Relaxed structures: AgIn5S4Se4

In AgIn5S4Se4, a fraction x of the In atoms was replaced by Ga. Every composition used one cell of 14 atoms with 5 of these sites, and the atoms and the lattice relaxed.

AgIn5S4Se4 (P-42m), relaxed in HSE06 (our DFT code):
{"group": "P-42m", "cell": {"a": 5.754, "c": 11.821}, "sites": [["Ag", "1a", 0, 0, 0], ["In", "1b", 0.5, 0.5, 0.5], ["In", "4m", 0, 0.5, 0.2594], ["S", "4n", 0.2405, 0.2405, 0.6101], ["Se", "4n", 0.2683, 0.2683, 0.1302]]}

AgIn5S4Se4 (P-42m), relaxed in OFR2 (VASP):
{"group": "P-42m", "cell": {"a": 5.702, "c": 11.447}, "sites": [["Ag", "1a", 0, 0, 0], ["In", "1b", 0.5, 0.5, 0.5], ["In", "4m", 0, 0.5, 0.2563], ["S", "4n", 0.2328, 0.2328, 0.6078], ["Se", "4n", 0.2755, 0.2755, 0.1214]]}

AgIn5S4Se4 (P-42m), relaxed in BLYP (SIESTA):
{"group": "P-42m", "cell": {"a": 5.96, "c": 12.247}, "sites": [["Ag", "1a", 0, 0, 0], ["In", "1b", 0.5, 0.5, 0.5], ["In", "4m", 0, 0.5, 0.2587], ["S", "4n", 0.2394, 0.2394, 0.6095], ["Se", "4n", 0.2685, 0.2685, 0.1296]]}

AgIn3Ga2S4Se4 (P-4), relaxed in PBEsol (our DFT code):
{"group": "P-4", "cell": {"a": 5.53, "c": 11.352}, "sites": [["Ag", "1a", 0, 0, 0], ["Ga", "2g", 0, 0.5, 0.2593], ["In", "1d", 0.5, 0.5, 0.5], ["In", "2g", 0, 0.5, 0.747], ["S", "4h", 0.2148, 0.7579, 0.3869], ["Se", "4h", 0.2595, 0.2938, 0.1259]]}

AgIn3Ga2S4Se4 (P-4), relaxed in r2SCAN (our DFT code):
{"group": "P-4", "cell": {"a": 5.572, "c": 11.63}, "sites": [["Ag", "1a", 0, 0, 0], ["Ga", "2g", 0, 0.5, 0.2618], ["In", "1d", 0.5, 0.5, 0.5], ["In", "2g", 0, 0.5, 0.7444], ["S", "4h", 0.2195, 0.7526, 0.3859], ["Se", "4h", 0.2539, 0.2884, 0.133]]}

AgIn3Ga2S4Se4 (P-4), relaxed in BLYP (SIESTA):
{"group": "P-4", "cell": {"a": 5.777, "c": 12.195}, "sites": [["Ag", "1a", 0, 0, 0], ["Ga", "2g", 0, 0.5, 0.2624], ["In", "1d", 0.5, 0.5, 0.5], ["In", "2g", 0, 0.5, 0.7427], ["S", "4h", 0.2211, 0.7512, 0.3862], ["Se", "4h", 0.2531, 0.2854, 0.1361]]}

AgIn2Ga3S4Se4 (P2), relaxed in PBEsol (our DFT code):
{"group": "P2", "cell": {"a": 5.428, "b": 11.408, "c": 5.442, "beta": 90.25}, "sites": [["Ag", "1a", 0, 0.0037, 0], ["Ga", "1b", 0, 0.2572, 0.5], ["Ga", "1b", 0, 0.7401, 0.5], ["Ga", "1c", 0.5, 0.2571, 0], ["In", "1c", 0.5, 0.7468, 0], ["In", "1d", 0.5, 0.496, 0.5], ["S", "2e", 0.214, 0.6109, 0.7612], ["S", "2e", 0.2278, 0.3796, 0.2258], ["Se", "2e", 0.2603, 0.875, 0.2948], ["Se", "2e", 0.2754, 0.134, 0.7254]]}

AgIn2Ga3S4Se4 (P2), relaxed in r2SCAN (our DFT code):
{"group": "P2", "cell": {"a": 5.455, "b": 11.694, "c": 5.486, "beta": 90.28}, "sites": [["Ag", "1a", 0, 0.0041, 0], ["Ga", "1b", 0, 0.2596, 0.5], ["Ga", "1b", 0, 0.7377, 0.5], ["Ga", "1c", 0.5, 0.2596, 0], ["In", "1c", 0.5, 0.7442, 0], ["In", "1d", 0.5, 0.496, 0.5], ["S", "2e", 0.2187, 0.6119, 0.7556], ["S", "2e", 0.2325, 0.3787, 0.2307], ["Se", "2e", 0.2543, 0.8679, 0.2889], ["Se", "2e", 0.2703, 0.1409, 0.7306]]}

AgIn2Ga3S4Se4 (P2), relaxed in OFR2 (VASP):
{"group": "P2", "cell": {"a": 5.424, "b": 11.468, "c": 5.443, "beta": 90.27}, "sites": [["Ag", "1a", 0, 0.0039, 0], ["Ga", "1b", 0, 0.2581, 0.5], ["Ga", "1b", 0, 0.7394, 0.5], ["Ga", "1c", 0.5, 0.258, 0], ["In", "1c", 0.5, 0.7458, 0], ["In", "1d", 0.5, 0.496, 0.5], ["S", "2e", 0.2141, 0.6107, 0.7602], ["S", "2e", 0.2284, 0.3796, 0.2263], ["Se", "2e", 0.259, 0.8726, 0.2936], ["Se", "2e", 0.2743, 0.1365, 0.7264]]}

AgIn2Ga3S4Se4 (P2), relaxed in r2SCAN+D3(BJ)-ATM (our DFT code):
{"group": "P2", "cell": {"a": 5.435, "b": 11.565, "c": 5.461, "beta": 90.27}, "sites": [["Ag", "1a", 0, 0.0041, 0], ["Ga", "1b", 0, 0.2589, 0.5], ["Ga", "1b", 0, 0.7383, 0.5], ["Ga", "1c", 0.5, 0.2589, 0], ["In", "1c", 0.5, 0.745, 0], ["In", "1d", 0.5, 0.4959, 0.5], ["S", "2e", 0.2168, 0.6113, 0.7578], ["S", "2e", 0.2306, 0.3791, 0.2287], ["Se", "2e", 0.2567, 0.87, 0.2915], ["Se", "2e", 0.2726, 0.139, 0.7283]]}

AgIn2Ga3S4Se4 (P2), relaxed in BLYP (SIESTA):
{"group": "P2", "cell": {"a": 5.659, "b": 12.231, "c": 5.693, "beta": 90.27}, "sites": [["Ag", "1a", 0, 0.0037, 0], ["Ga", "1b", 0, 0.2607, 0.5], ["Ga", "1b", 0, 0.7371, 0.5], ["Ga", "1c", 0.5, 0.2607, 0], ["In", "1c", 0.5, 0.7424, 0], ["In", "1d", 0.5, 0.4962, 0.5], ["S", "2e", 0.22, 0.6118, 0.7545], ["S", "2e", 0.2336, 0.3797, 0.2318], ["Se", "2e", 0.2541, 0.8649, 0.2863], ["Se", "2e", 0.2687, 0.1431, 0.7319]]}

AgInGa4S4Se4 (P-42m), relaxed in PBEsol (our DFT code):
{"group": "P-42m", "cell": {"a": 5.35, "c": 11.421}, "sites": [["Ag", "1a", 0, 0, 0], ["Ga", "4m", 0, 0.5, 0.2576], ["In", "1b", 0.5, 0.5, 0.5], ["S", "4n", 0.2251, 0.2251, 0.6181], ["Se", "4n", 0.2758, 0.2758, 0.133]]}

AgInGa4S4Se4 (P-42m), relaxed in r2SCAN (our DFT code):
{"group": "P-42m", "cell": {"a": 5.379, "c": 11.71}, "sites": [["Ag", "1a", 0, 0, 0], ["Ga", "4m", 0, 0.5, 0.26], ["In", "1b", 0.5, 0.5, 0.5], ["S", "4n", 0.2299, 0.2299, 0.619], ["Se", "4n", 0.2702, 0.2702, 0.1399]]}

AgInGa4S4Se4 (P-42m), relaxed in BLYP (SIESTA):
{"group": "P-42m", "cell": {"a": 5.582, "c": 12.238}, "sites": [["Ag", "1a", 0, 0, 0], ["Ga", "4m", 0, 0.5, 0.2612], ["In", "1b", 0.5, 0.5, 0.5], ["S", "4n", 0.2309, 0.2309, 0.6182], ["Se", "4n", 0.2691, 0.2691, 0.1423]]}

AgGa5S4Se4 (P-42m), relaxed in PBEsol (our DFT code):
{"group": "P-42m", "cell": {"a": 5.336, "c": 11.173}, "sites": [["Ag", "1a", 0, 0, 0], ["Ga", "1b", 0.5, 0.5, 0.5], ["Ga", "4m", 0, 0.5, 0.2666], ["S", "4n", 0.2387, 0.2387, 0.6055], ["Se", "4n", 0.2729, 0.2729, 0.1389]]}

AgGa5S4Se4 (P-42m), relaxed in r2SCAN (our DFT code):
{"group": "P-42m", "cell": {"a": 5.365, "c": 11.434}, "sites": [["Ag", "1a", 0, 0, 0], ["Ga", "1b", 0.5, 0.5, 0.5], ["Ga", "4m", 0, 0.5, 0.2695], ["S", "4n", 0.243, 0.243, 0.606], ["Se", "4n", 0.2671, 0.2671, 0.1461]]}

AgGa5S4Se4 (P-42m), relaxed in OFR2 (VASP):
{"group": "P-42m", "cell": {"a": 5.33, "c": 11.236}, "sites": [["Ag", "1a", 0, 0, 0], ["Ga", "1b", 0.5, 0.5, 0.5], ["Ga", "4m", 0, 0.5, 0.2675], ["S", "4n", 0.2394, 0.2394, 0.6055], ["Se", "4n", 0.2715, 0.2715, 0.1414]]}

AgGa5S4Se4 (P-42m), relaxed in r2SCAN+D3(BJ)-ATM (our DFT code):
{"group": "P-42m", "cell": {"a": 5.343, "c": 11.324}, "sites": [["Ag", "1a", 0, 0, 0], ["Ga", "1b", 0.5, 0.5, 0.5], ["Ga", "4m", 0, 0.5, 0.2687], ["S", "4n", 0.2415, 0.2415, 0.6058], ["Se", "4n", 0.2693, 0.2693, 0.1441]]}

AgGa5S4Se4 (P-42m), relaxed in BLYP (SIESTA):
{"group": "P-42m", "cell": {"a": 5.567, "c": 11.945}, "sites": [["Ag", "1a", 0, 0, 0], ["Ga", "1b", 0.5, 0.5, 0.5], ["Ga", "4m", 0, 0.5, 0.2704], ["S", "4n", 0.2435, 0.2435, 0.6054], ["Se", "4n", 0.2662, 0.2662, 0.1484]]}
